Relaxed structures from a DFT study of a stack of amorphous HfO2 between TiN(001) electrodes with 5.2 more O per nm²

They can include metastable forms and reference structures, such as a clean host or a free molecule. Learned potentials proposed many of the starting structures, and made any amorphous part.

A periodic cell (Hf53N65O118Ti65), relaxed in r2SCAN:
301
Lattice="10.79 0 0 0 10.79 0 0.7237 -0.3621 28.615" pbc="T T T"
Ti 10.075 3.131 0.047
N 2.091 10.213 0.025
Ti 4.331 10.671 0.025
N 3.883 1.912 0.127
N 9.669 5.212 0.085
N 2.994 6.071 0.111
N 7.197 6.882 0.124
Ti 2.481 8.161 0.059
N 8.847 9.371 0.117
N 6.335 0.258 0.203
N 10.457 1.091 0.226
N 7.978 2.727 0.224
N 1.351 3.543 0.195
N 5.534 4.404 0.179
N 0.508 7.712 0.163
N 4.752 8.574 0.166
Ti 6.379 0.274 2.233
N 8.412 0.657 2.218
Ti 10.446 1.037 2.239
N 1.77 1.487 2.185
Ti 3.892 1.912 2.226
N 5.929 2.319 2.215
Ti 7.967 2.72 2.233
N 10.067 3.15 2.2
N 3.44 3.982 2.175
Ti 5.527 4.379 2.227
N 7.595 4.811 2.195
Ti 9.656 5.242 2.247
N 0.939 5.64 2.191
Ti 3.006 6.056 2.222
N 5.102 6.48 2.187
Ti 7.204 6.889 2.235
N 9.241 7.302 2.192
Ti 0.478 7.746 2.22
N 2.592 8.147 2.164
Ti 4.709 8.563 2.205
N 6.774 8.968 2.191
Ti 8.857 9.384 2.218
N 0.099 9.796 2.244
Ti 2.119 10.219 2.209
N 4.256 10.626 2.173
Ti 1.369 3.545 2.252
Ti 1.771 1.488 4.318
N 3.85 1.906 4.335
Ti 10.068 3.143 4.32
N 1.36 3.567 4.348
Ti 3.44 3.974 4.308
N 5.511 4.39 4.331
Ti 7.589 4.804 4.338
N 9.659 5.229 4.331
Ti 0.939 5.641 4.32
N 3.018 6.056 4.313
Ti 5.094 6.473 4.336
N 7.173 6.89 4.316
N 0.524 7.723 4.335
Ti 2.606 8.145 4.315
N 4.678 8.554 4.317
Ti 6.75 8.973 4.336
N 8.826 9.384 4.34
N 2.184 10.214 4.318
Ti 4.258 10.63 4.295
N 6.339 0.249 4.354
Ti 8.412 0.664 4.37
N 10.483 1.078 4.354
Ti 5.929 2.313 4.357
N 7.996 2.732 4.352
Ti 9.245 7.312 4.358
Ti 10.892 9.806 4.379
Ti 1.368 3.557 6.439
Ti 5.512 4.345 6.427
Ti 9.674 5.204 6.435
Ti 2.998 6.024 6.408
N 5.094 6.464 6.443
Ti 7.185 6.896 6.407
Ti 0.525 7.731 6.443
Ti 4.678 8.589 6.416
Ti 2.216 10.244 6.441
N 4.263 10.629 6.442
Ti 6.309 0.254 6.478
N 8.409 0.666 6.504
Ti 10.497 1.105 6.46
N 1.775 1.502 6.484
Ti 3.842 1.901 6.465
N 5.923 2.309 6.497
Ti 8.008 2.717 6.464
N 10.079 3.153 6.469
N 3.437 3.971 6.465
N 7.588 4.807 6.474
N 0.941 5.642 6.47
N 9.246 7.317 6.492
N 2.603 8.139 6.464
N 6.739 8.969 6.494
Ti 8.792 9.41 6.457
N 10.905 9.807 6.504
N 3.002 6.023 8.449
N 10.523 1.1 8.528
N 3.827 1.915 8.507
N 7.988 2.743 8.514
N 5.548 4.357 8.513
N 9.64 5.239 8.479
Ti 5.108 6.424 8.524
N 7.176 6.885 8.457
N 0.543 7.755 8.544
N 4.649 8.546 8.517
N 2.211 10.233 8.501
N 6.32 0.239 8.582
N 1.38 3.572 8.554
Ti 2.651 8.136 8.621
N 8.791 9.387 8.555
Ti 7.629 4.823 8.687
Ti 0.958 5.627 8.726
Ti 9.197 7.353 8.654
Ti 10.938 9.842 8.663
Ti 8.417 0.659 8.832
Ti 1.766 1.525 8.843
Ti 5.938 2.309 8.818
Ti 6.664 8.927 8.79
Ti 10.067 3.155 8.886
Ti 3.42 3.974 8.863
Ti 4.23 -0.09 9.02
O 5.058 6.145 10.357
O 0.679 5.795 10.495
O 2.66 7.976 10.497
O 0.273 9.802 10.527
O 8.626 0.832 10.562
O 5.705 2.429 10.606
O 9.968 3.416 10.592
O 3.692 3.848 10.646
O 7.639 4.911 10.579
O 9.331 7.37 10.564
O 6.398 8.541 10.6
O 4.15 0.219 10.719
O 1.851 1.484 10.715
Hf 5.777 4.418 11.324
Hf 0.653 7.848 11.286
Hf 9.63 5.24 11.597
Hf 4.382 7.598 11.604
Hf 7.95 8.435 11.934
Hf 3.744 2.022 11.957
Hf 0.985 0.202 12.091
O 7.366 10.39 12.403
Hf 8.432 1.346 12.489
O 7.286 2.927 12.564
O 1.606 9.125 12.65
O 5.489 6.098 12.731
O 10.902 6.563 12.709
O 9.748 8.915 12.688
O 8.307 6.488 12.823
O 2.986 6.807 12.857
O 10.435 1.379 12.985
O 2.393 3.456 13.03
O 4.842 3.644 13.023
O 4.536 9.01 12.98
O 2.545 0.847 13.171
O 9.998 4.164 13.177
O 4.975 1.15 13.58
O 6.995 8.291 13.746
Hf 3.376 5.14 13.913
Hf 6.101 10.13 14.026
Hf 0.68 3.291 14.123
Hf 9.758 7.46 14.145
Hf 2.827 8.616 14.253
Hf 6.281 2.792 14.417
Hf 6.646 6.313 14.43
O 7.517 1.087 14.467
O 7.391 4.474 14.713
O 1.613 4.945 14.975
O 0.809 7.81 14.972
Hf 3.324 0.945 15.196
O 4.912 5.229 15.239
O 4.387 9.859 15.253
O 1.883 10.124 15.261
O 3.209 7.022 15.495
O 9.259 8.894 15.51
O 1.714 2.11 15.583
O 8.558 6.477 15.555
O 10.165 3.316 15.816
O 10.1 0.664 15.863
O 4.77 2.396 15.87
O 6.839 9.94 16.008
O 6.192 7.326 16.194
Hf 11.005 9.567 16.294
O 7.385 2.713 16.439
Hf 8.71 4.522 16.366
Hf 8.207 0.728 16.531
Hf 1.377 6.483 16.535
Hf 11.162 2.007 17.145
Hf 4.569 6.394 17.083
Hf 7.898 8.219 17.054
O 3.549 0.435 17.205
O 10.496 5.515 17.171
Hf 5.086 9.822 17.307
O 0.626 8.036 17.535
Hf 5.679 2.751 17.687
O 4.026 8.244 17.711
O 8.992 9.898 17.757
O 0.788 0.072 17.852
O 6.457 0.788 17.909
O 5.777 4.758 17.851
O 2.736 5.805 17.88
O 9.359 1.68 18.137
O 8.422 4.322 18.338
O 8.193 6.691 18.306
O 6.514 8.865 18.497
O 1.743 2.234 18.622
Hf 2.645 0.422 19.04
Hf 9.968 5.896 19.093
O 4.526 2.044 19.228
O 10.69 3.94 19.435
O 4.93 6.473 19.378
O 4.557 10.244 19.445
Hf 10.085 10.496 19.421
O 6.821 2.845 19.641
Hf 6.88 5.48 19.592
Hf 8.889 2.859 19.856
O 9.682 8.386 19.875
Hf 6.288 0.666 19.983
Hf 2.925 6.113 20.007
O 0.927 6.546 20
O 1.316 9.907 19.981
O 2.953 4.113 20.143
Hf 5.256 8.361 20.249
O 8.319 0.668 20.336
O 10.595 1.517 20.483
Hf 1.282 2.967 20.611
O 8.681 5.074 20.626
O 7.146 7.292 20.593
O 3.067 8.02 20.783
O 2.666 1.345 20.863
Hf 4.468 3.042 21.016
Hf 0.783 8.323 21.079
O 5.67 4.655 21.328
O 6.434 9.761 21.264
Hf 8.492 8.476 21.608
O 10.161 9.907 21.581
O 5.533 1.441 21.745
O 8.912 2.888 21.967
O 0.594 4.311 22.037
O 2.993 5.913 22.138
O 9.883 7.145 22.131
O 5.226 7.421 22.157
Hf 9.581 0.97 22.36
O 3.885 9.995 22.416
O 3.038 2.998 22.557
Hf 9.441 4.994 22.653
Hf 2.732 0.819 22.867
O 0.708 1.41 22.998
O 1.408 8.369 23.023
O 8.145 10.315 22.96
Hf 5.819 -0.151 23.149
Hf 3.479 7.861 23.066
Hf 5.873 5.617 23.158
O 7.736 5.987 23.193
Hf 2.016 4.733 23.461
O 4.239 1.158 24.211
O 6.419 3.776 24.25
O 10.894 5.742 24.185
O 6.831 1.133 24.402
O 9.299 3.886 24.412
O 3.943 4.515 24.405
O 9.447 1.183 24.531
O 6.564 9.207 24.451
O 1.866 -0.038 24.57
O 2.414 6.612 24.613
O 4.967 6.803 24.572
O 9.649 8.834 24.602
O 4.015 9.077 24.69
O 1.223 3.357 24.848
Hf 11.221 7.718 24.752
Hf 4.875 2.832 25.104
Hf 8.302 10.173 25.118
Hf 11.404 1.464 25.211
Hf 7.926 2.629 25.242
Hf 10.5 4.614 25.948
Hf 5.578 8.273 25.948
Hf 3.671 5.78 26.067
Hf 2.948 9.932 26.107
O 1.222 8.833 26.36
O 6.236 2.529 26.568
O 10.171 6.667 26.566
O 10.234 -0.2 26.738
O 8.079 0.987 26.741
O 2.261 1.053 26.745
O 8.485 4.214 26.73
O 7.502 8.811 26.725
O 10.637 2.674 26.799
O 4.03 3.781 26.763
O 1.691 5.247 26.756
O 5.684 6.252 26.797
O 3.586 7.802 26.819
O 4.94 10.148 26.79
Ti 11.345 9.558 28.041
Ti 9.124 0.393 28.22
Ti 6.72 1.909 28.236
Ti 10.002 6.879 28.367
Ti 8.284 4.433 28.517
Ti 7.529 8.615 28.55
Ti 2.448 1.152 28.582
Ti 4.179 3.579 28.604
Ti 1.673 5.24 28.592
Ti 5.878 6.119 28.591
